Relaxed surfaces of K3WN3 (Cmcm)

Miller indices refer to the conventional cell with roughly a = 12.1 Å, b = 7.1 Å, c = 6.5 Å. A slab's termination, or an adsorbate's site, needn't be the most stable one. Unless it was free, the lattice is the bulk crystal's, which may come from another functional.

A (110) slab (12 K, 12 N and 4 W atoms), relaxed in r2SCAN:
28
Lattice="6.4581 0 0 0 7.0296 0 0 0 29.5047" pbc="T T F"
K 1.615 5.088 7.827
N 1.615 2.996 9.254
K 0.016 1.021 10.304
K 3.213 1.021 10.304
N 1.615 5.766 10.391
W 1.615 3.964 10.79
N 0.039 3.478 11.786
N 3.19 3.478 11.786
W 4.844 2.934 12.628
N 4.844 1.109 12.679
K 3.234 5.942 13.108
K 6.453 5.942 13.108
K 1.615 2.25 13.966
N 4.844 3.612 14.319
N 1.615 6.732 15.185
K 4.844 1.064 15.538
K 0.005 4.402 16.397
K 3.224 4.402 16.397
N 1.615 2.206 16.826
W 1.615 0.381 16.877
N 3.268 6.866 17.719
N 6.419 6.866 17.719
W 4.844 6.38 18.714
N 4.844 4.578 19.114
K 3.245 2.293 19.2
K 6.442 2.293 19.2
N 4.844 0.319 20.251
K 4.844 5.256 21.678
